Relaxed surfaces of Mg5Ag2P4 (I-42m)

Miller indices refer to the conventional cell with roughly a = 6.1 Å, c = 12.1 Å. A slab's termination, or an adsorbate's site, needn't be the most stable one. Unless it was free, the lattice is the bulk crystal's, which may come from another functional.

A (112) slab (6 Ag, 15 Mg and 12 P atoms), relaxed in r2SCAN with the first 11 atoms held:
33
Lattice="7.3528 0 0 0 8.6747 0 0 0 23.2883" pbc="T T F"
Mg 4.451 4.337 10.702
Mg 0.956 2.169 10.835
Mg 0.956 6.506 10.835
Mg 4.814 0 10.967
P 2.208 0 11.611
P 5.844 2.281 11.72
P 5.844 6.394 11.72
P 2.076 4.337 11.792
Ag 3.353 2.169 12.586
Mg 7.03 4.337 12.586
Ag 3.353 6.506 12.586
Mg 6.978 0 7.483
Mg 3.428 2.335 7.641
Mg 3.428 6.339 7.641
Mg 0.013 4.337 7.921
P 4.841 4.337 7.905
P 4.536 0 8.034
P 0.988 2.033 8.085
P 0.988 6.642 8.085
Mg 2.21 0 9.124
Ag 5.819 2.153 9.212
Ag 5.819 6.521 9.212
Mg 1.826 0 14.238
Mg 5.646 2.229 14.491
Mg 5.646 6.446 14.491
Mg 2.231 4.337 14.572
P 6.991 4.337 15.073
P 3.211 2.045 15.195
P 3.211 6.63 15.195
P 6.747 0 15.389
Ag 0.738 2.123 15.76
Ag 0.738 6.551 15.76
Mg 4.349 0 16.04

A (112) slab (6 Ag, 15 Mg and 12 P atoms), relaxed in r2SCAN with the first 15 atoms held:
33
Lattice="7.3528 0 0 0 8.6747 0 0 0 24.7745" pbc="T T F"
Mg 2.216 4.337 10.57
Mg 6.073 2.169 10.702
Mg 6.073 6.506 10.702
Mg 2.578 0 10.835
P 7.326 0 11.478
P 3.608 2.281 11.587
P 3.608 6.394 11.587
P 7.193 4.337 11.659
Ag 1.118 2.169 12.453
Mg 4.794 4.337 12.453
Ag 1.118 6.506 12.453
Mg 7.01 0 14.072
Mg 3.515 2.169 14.205
Mg 3.515 6.506 14.205
Mg 0.02 4.337 14.337
Mg 1.418 2.335 7.647
Mg 1.418 6.34 7.647
Ag 4.194 1.393 7.964
Mg 5.119 4.337 8.012
Ag 4.194 7.282 7.964
P 2.687 4.337 8.058
P 2.223 0 8.194
P 6.393 2.281 8.209
P 6.393 6.394 8.209
Mg 7.11 0 8.758
P 4.75 4.337 15.159
P 4.668 0 15.382
P 1.188 2.197 15.437
P 1.188 6.478 15.437
Ag 6 2.129 15.675
Ag 6 6.545 15.675
Mg 2.299 0 16.092
Mg 2.438 4.337 16.143

A (111) slab (12 Ag, 30 Mg and 24 P atoms), relaxed in r2SCAN with the first 26 atoms held:
66
Lattice="8.6747 0 0 -4.3373 12.6418 0 0 0 26.6992" pbc="T T F"
Mg 4.337 6.666 11.274
Ag 2.169 0.556 11.351
Ag 6.506 0.556 11.351
Mg 0 7.088 11.428
P -2.281 8.286 11.866
P 2.281 8.286 11.866
Mg 2.169 3.345 12.37
Mg 6.506 3.345 12.37
Mg 4.337 9.666 12.37
P 0 4.763 12.768
P 4.337 4.686 12.979
Mg 0 12.243 13.311
Ag 2.169 6.133 13.388
Ag 6.506 6.133 13.388
Mg 0 0.023 13.465
P 2.281 1.221 13.903
P 6.394 1.221 13.903
Mg 4.337 2.601 14.407
Mg -2.169 8.922 14.407
Mg 2.169 8.922 14.407
P 4.337 10.34 14.805
P 0 10.263 15.016
Mg 0 5.178 15.348
Ag -2.169 11.71 15.425
Ag 2.169 11.71 15.425
Mg 4.337 5.6 15.502
Mg 0 8.253 7.51
Mg 4.337 8.82 7.676
P -2.025 9.751 7.693
P 2.025 9.751 7.693
Mg 0 11.116 8.141
P 4.337 6.371 8.531
Mg 2.338 4.936 8.632
Mg 6.337 4.936 8.632
P 0 6.058 8.754
Ag -2.137 7.712 9.387
Ag 2.137 7.712 9.387
Mg 0 1.167 9.469
P 2.025 2.697 9.707
P 6.65 2.697 9.707
Mg 4.337 1.779 9.912
Mg -2.139 10.414 10.239
Mg 2.139 10.414 10.239
Mg 0 4.112 10.35
P 0 11.937 10.514
P 4.337 11.725 10.85
P -2.06 6.793 15.909
P 2.06 6.793 15.909
Mg 0 8.193 16.481
Mg 2.233 1.822 16.569
Mg 6.442 1.822 16.569
P 4.337 3.339 16.798
P 0 3.177 17.143
Ag 2.117 4.532 17.149
Ag 6.558 4.532 17.149
Mg 4.337 10.728 17.444
Mg 0 11.19 17.618
P -2.281 12.37 17.962
P 2.281 12.37 17.962
Mg -2.357 7.695 18.32
Mg 2.357 7.695 18.32
Mg 0 1.026 18.456
P 0 8.765 18.888
P 4.337 8.823 19.264
Ag -2.152 10.222 19.278
Ag 2.152 10.222 19.278

A (110) slab (6 Ag, 15 Mg and 12 P atoms), relaxed in r2SCAN with the first 11 atoms held:
33
Lattice="7.3528 0 0 -2.2356 7.0046 0 0 0 25.3553" pbc="T T F"
Mg 5.137 1.619 11.537
P 0.159 2.708 11.537
Mg 2.559 3.502 11.537
Mg -0.02 5.386 11.537
P 2.586 6.029 11.537
P 3.745 2.636 13.594
Ag 3.676 0 13.706
Mg 1.279 1.751 13.706
Ag -1.118 3.502 13.706
Mg 3.838 5.253 13.706
P -1.05 6.138 13.818
Mg 7.335 0.013 7.104
P -0.008 2.49 7.159
P 2.742 6.255 7.159
Mg 4.945 1.759 7.479
Mg 0.757 4.819 7.508
P -0.972 6.082 9.07
Mg 1.235 1.711 9.316
Mg 3.862 5.308 9.316
Ag 3.7 0.004 9.404
Ag 6.238 3.479 9.404
P 3.689 2.677 9.472
Mg 7.339 0.01 15.915
Mg 4.735 1.912 15.94
P 0.04 2.545 15.875
Mg 0.284 5.164 15.901
P 2.704 6.193 15.875
Mg 1.546 1.819 17.8
Mg 3.855 4.978 17.8
Ag 3.601 0.027 17.881
Ag 6.186 3.566 17.881
P -1.085 6.164 17.969
P 3.868 2.545 18.312
